Relaxed point defects in SrXeTl2S2 (R-3m)

Each is one defect in a periodic cell, named by the atoms that it adds and removes. Nearby atoms may have rearranged, and its site needn't be the most stable one. Unless it was free, the lattice is the bulk crystal's, which may come from another functional.

One S vacancy (S15Sr8Tl16Xe8), loosely relaxed in r2SCAN+rVV10:
47
Lattice="2.0874 -10.8465 0 -10.4371 -3.6155 0 0 -4.8207 -13.768" pbc="T T T"
Sr -6.273 -15.659 -13.713
Sr -2.101 -15.666 -13.719
Sr -4.167 -12.044 -13.722
Sr -6.273 -8.423 -13.706
Sr -0.003 -4.832 -13.726
S -8.396 -16.853 -12.032
S -4.186 -16.857 -11.99
S -6.299 -13.231 -12.016
S -2.066 -13.238 -12.017
S -8.362 -9.661 -11.998
S -4.137 -9.626 -12.025
S -2.081 -6.066 -12.019
Tl -8.722 -14.251 -10.593
Tl -1.713 -10.632 -10.599
Tl 0.006 -7.657 -10.591
Tl 0.005 -14.475 -10.308
Tl -4.203 -14.401 -10.303
Tl -6.23 -10.841 -10.301
Tl -8.413 -7.207 -10.311
Tl -4.153 -7.246 -10.304
Xe -6.203 -6.005 -6.957
Xe -2.017 -6.018 -6.958
Xe -8.323 -16.838 -6.924
Xe -6.323 -13.28 -6.856
Xe -2.163 -13.306 -6.872
Xe -4.133 -9.678 -6.924
Xe -8.313 -9.629 -6.917
Xe 0.023 -9.644 -6.683
Tl -0.011 -12.086 -3.428
Tl -8.329 -12.042 -3.407
Tl -4.21 -12.037 -3.407
Tl -6.256 -8.432 -3.412
Tl -2.127 -8.439 -3.413
Tl -8.342 -4.792 -3.417
Tl -4.174 -4.809 -3.429
Tl 0.006 -4.82 -3.44
S -6.267 -13.255 -1.698
S -0.005 -9.664 -1.747
S -8.365 -9.621 -1.703
S -4.189 -9.636 -1.701
S -6.245 -6.007 -1.726
S -2.078 -6.011 -1.717
S -4.201 -2.403 -1.726
S 0.009 -2.425 -1.717
Sr -0.01 -7.293 -0.057
Sr -2.14 -3.583 -0.051
Sr -8.299 -7.188 -0.038

One S vacancy (S15Sr8Tl16Xe8, charge +2), loosely relaxed in r2SCAN+rVV10:
47
Lattice="2.0874 -10.8465 0 -10.4371 -3.6155 0 0 -4.8207 -13.768" pbc="T T T"
S -4.169 -16.873 -12.015
S -8.377 -16.828 -11.997
S -6.321 -13.268 -12.006
S -2.062 -13.211 -12.014
S -8.378 -9.697 -12.02
S -4.138 -9.652 -12.021
S -2.063 -6.076 -12.016
Tl -8.242 -14.526 -10.317
Tl -4.16 -14.509 -10.304
Tl -0.027 -14.441 -10.293
Tl -6.304 -10.851 -10.3
Tl -8.281 -7.229 -10.316
Tl -4.18 -7.233 -10.283
Tl -2.353 -10.967 -10.238
Tl -0.019 -6.899 -10.196
Xe -8.268 -16.881 -7.008
Xe -2.103 -13.254 -6.855
Xe -6.263 -13.228 -6.92
Xe -8.285 -9.573 -6.852
Xe -4.184 -9.614 -6.877
Xe 0.032 -9.649 -6.875
Xe -6.246 -5.926 -6.878
Xe -2.097 -6.045 -6.78
Tl 0.037 -12.118 -3.491
Tl -8.336 -12.045 -3.458
Tl -4.243 -12.022 -3.476
Tl -6.257 -8.461 -3.452
Tl -2.118 -8.44 -3.459
Tl -8.39 -4.804 -3.459
Tl -4.114 -4.817 -3.489
Tl 0.006 -4.822 -3.443
S -0.002 -9.717 -1.797
S -6.211 -5.987 -1.797
S -4.222 -2.382 -1.793
S -6.279 -13.265 -1.732
S -8.382 -9.626 -1.679
S -4.176 -9.634 -1.729
S -2.042 -6.012 -1.668
S 0.001 -2.463 -1.659
Sr 0.009 -7.407 -0.152
Sr -8.203 -7.16 -0.149
Sr -2.234 -3.541 -0.134
Sr -6.26 -10.853 -0.016
Sr -2.105 -10.845 -0.014
Sr -4.165 -7.234 -0.018
Sr -6.275 -3.6 -0.018
Sr 0.002 -0.016 -0.012

One S vacancy (S15Sr8Tl16Xe8, charge -2), loosely relaxed in r2SCAN+rVV10:
47
Lattice="2.0874 -10.8465 0 -10.4371 -3.6155 0 0 -4.8207 -13.768" pbc="T T T"
Sr -2.077 -8.43 -13.764
Sr -10.418 -8.44 -13.707
Sr -6.238 -15.627 -13.642
Sr -8.281 -11.995 -13.574
S -8.379 -16.873 -12.055
S -4.149 -16.894 -12.064
S -2.013 -13.289 -12.145
S -4.166 -9.587 -12.141
S -8.306 -9.532 -12.064
S -2.107 -6.038 -12.079
S -6.106 -13.193 -12.046
Tl 1.045 -10.665 -10.612
Tl -0.333 -8.13 -10.626
Tl 0.02 -14.412 -10.37
Tl -8.323 -7.241 -10.383
Tl -4.122 -7.249 -10.385
Tl -4.068 -14.103 -10.252
Tl -6.095 -10.916 -10.294
Tl -2.405 -11.033 -10.209
Xe -8.359 -16.812 -6.979
Xe -8.294 -9.645 -6.992
Xe -6.244 -6 -6.973
Xe -6.286 -13.253 -6.921
Xe -1.966 -6.036 -6.908
Xe -4.13 -9.659 -6.785
Xe -2.097 -13.24 -6.717
Xe 0.102 -9.579 -6.56
Tl 0.098 -12.075 -3.416
Tl -8.304 -11.951 -3.391
Tl -4.194 -12.04 -3.43
Tl -6.286 -8.425 -3.407
Tl -2.081 -8.421 -3.428
Tl -8.336 -4.8 -3.4
Tl -4.162 -4.842 -3.434
Tl 0.109 -4.781 -3.407
S -6.271 -13.21 -1.751
S -4.177 -9.634 -1.769
S 0.029 -9.625 -1.783
S -6.246 -6.028 -1.751
S -2.014 -5.988 -1.77
S -4.133 -2.413 -1.812
S -8.318 -9.569 -1.65
S 0.077 -2.425 -1.697
Sr -2.089 -10.866 0.001
Sr -4.116 -7.206 0.001
Sr 0.02 -7.236 -0.001
Sr -6.26 -3.585 0

One S vacancy (S15Sr8Tl16Xe8, charge +1, atomic moments summing to 0.2 μB), loosely relaxed in r2SCAN+rVV10:
47
Lattice="2.0874 -10.8465 0 -10.4371 -3.6155 0 0 -4.8207 -13.768" pbc="T T T"
Sr -6.259 -15.656 -13.745
Sr -2.097 -15.654 -13.746
Sr -4.171 -12.047 -13.744
Sr -10.434 -8.429 -13.744
Sr -6.272 -8.417 -13.742
S -4.169 -16.862 -12.006
S -8.378 -16.823 -12.006
S -6.314 -13.243 -12.002
S -2.067 -13.218 -11.998
S -8.372 -9.661 -11.995
S -4.135 -9.633 -12.011
S -2.066 -6.055 -12.008
Tl -8.519 -14.359 -10.46
Tl -1.935 -10.743 -10.459
Tl -0.002 -7.401 -10.455
Tl -4.191 -14.453 -10.296
Tl 0.013 -14.469 -10.291
Tl -6.245 -10.835 -10.291
Tl -8.351 -7.194 -10.3
Tl -4.176 -7.219 -10.287
Xe -2.112 -13.275 -6.965
Xe -8.39 -9.649 -6.958
Xe -6.319 -13.309 -6.899
Xe -4.147 -9.716 -6.899
Xe -10.367 -6.063 -6.888
Xe -2.097 -6.02 -6.926
Xe -0.034 -9.689 -6.849
Xe -6.203 -6.06 -6.842
Tl 0.007 -12.078 -3.455
Tl -8.337 -12.03 -3.432
Tl -4.214 -12.03 -3.448
Tl -6.268 -8.45 -3.434
Tl -2.11 -8.415 -3.436
Tl -8.363 -4.794 -3.434
Tl -4.139 -4.804 -3.448
Tl 0.008 -4.814 -3.427
S -0.001 -9.665 -1.761
S -6.231 -5.999 -1.757
S -4.201 -2.384 -1.751
S -6.269 -13.247 -1.719
S -8.375 -9.616 -1.677
S -4.176 -9.626 -1.726
S -2.061 -6.001 -1.679
S 0.001 -2.428 -1.684
Sr -0.002 -7.333 -0.079
Sr -8.256 -7.161 -0.077
Sr -2.183 -3.55 -0.076
